Relaxed crystal structures

Sr2Fe2O5 (Pbcm), relaxed in r2SCAN+U:
{"group": "Pbcm", "cell": {"a": 5.545, "b": 11.409, "c": 15.475}, "sites": [["Sr", "8e", 0.005, 0.2415, 0.1086], ["Sr", "8e", 0.4937, 0.0084, 0.1087], ["Fe", "4a", 0, 0, 0], ["Fe", "4c", 0.4997, 0.25, 0], ["Fe", "4d", 0.0406, 0.4657, 0.25], ["Fe", "4d", 0.459, 0.7843, 0.25], ["O", "4d", 0.1246, 0.8199, 0.25], ["O", "4d", 0.375, 0.43, 0.25], ["O", "8e", 0.0156, 0.0254, 0.1397], ["O", "8e", 0.2507, 0.1243, 0.5103], ["O", "8e", 0.2493, 0.6256, 0.5065], ["O", "8e", 0.488, 0.2245, 0.1396]]}

FeRhO3 (P63/mmc), relaxed in HSE06:
{"group": "P6_3/mmc", "cell": {"a": 3.197, "c": 12.038}, "sites": [["Rh", "2a", 0, 0, 0], ["Fe", "2c", "1/3", "2/3", 0.25], ["O", "2b", 0, 0, 0.25], ["O", "4f", "1/3", "2/3", 0.0786]]}

FeRhO3 (R3m), relaxed in r2SCAN+U:
{"group": "R3m", "cell": {"a": 3.222, "c": 17.916}, "sites": [["Rh", "3a", 0, 0, 0.5], ["Fe", "3a", 0, 0, 0.9983], ["O", "3a", 0, 0, 0.3315], ["O", "3a", 0, 0, 0.114], ["O", "3a", 0, 0, 0.8847]]}

FeInO3 (R3m), relaxed in r2SCAN+U:
{"group": "R3m", "cell": {"a": 3.332, "c": 18.456}, "sites": [["In", "3a", 0, 0, 0.5], ["Fe", "3a", 0, 0, 0.0008], ["O", "3a", 0, 0, 0.3357], ["O", "3a", 0, 0, 0.1106], ["O", "3a", 0, 0, 0.892]]}

FeRhO3 (P63/mmc), relaxed in r2SCAN+U:
{"group": "P6_3/mmc", "cell": {"a": 3.227, "c": 11.84}, "sites": [["Rh", "2a", 0, 0, 0], ["Fe", "2c", "1/3", "2/3", 0.25], ["O", "2d", "1/3", "2/3", 0.75], ["O", "4f", "1/3", "2/3", 0.0774]]}

Fe3Rh7O15 (P63/mcm), relaxed in r2SCAN+U:
{"group": "P6_3/mcm", "cell": {"a": 5.496, "c": 21.29}, "sites": [["Rh", "2b", 0, 0, 0], ["Rh", "12k", 0.6663, 0, 0.1091], ["Fe", "2a", 0, 0, 0.25], ["Fe", "4c", "1/3", "2/3", 0.25], ["O", "12k", 0.3042, 0, 0.0616], ["O", "4e", 0, 0, 0.1535], ["O", "8h", "1/3", "2/3", 0.1535], ["O", "6g", 0.3296, 0, 0.25]]}

Fe4Pt3O12 (P63/mmc), relaxed in r2SCAN+U:
{"group": "P6_3/mmc", "cell": {"a": 6.474, "c": 11.893}, "sites": [["Pt", "6g", 0.5, 0, 0], ["Fe", "6h", 0.1682, 0.3364, 0.25], ["Fe", "2d", "1/3", "2/3", 0.75], ["O", "12k", 0.1787, 0.3574, 0.0807], ["O", "4f", "2/3", "1/3", 0.0737], ["O", "6h", 0.8308, 0.6616, 0.25], ["O", "2c", "1/3", "2/3", 0.25]]}
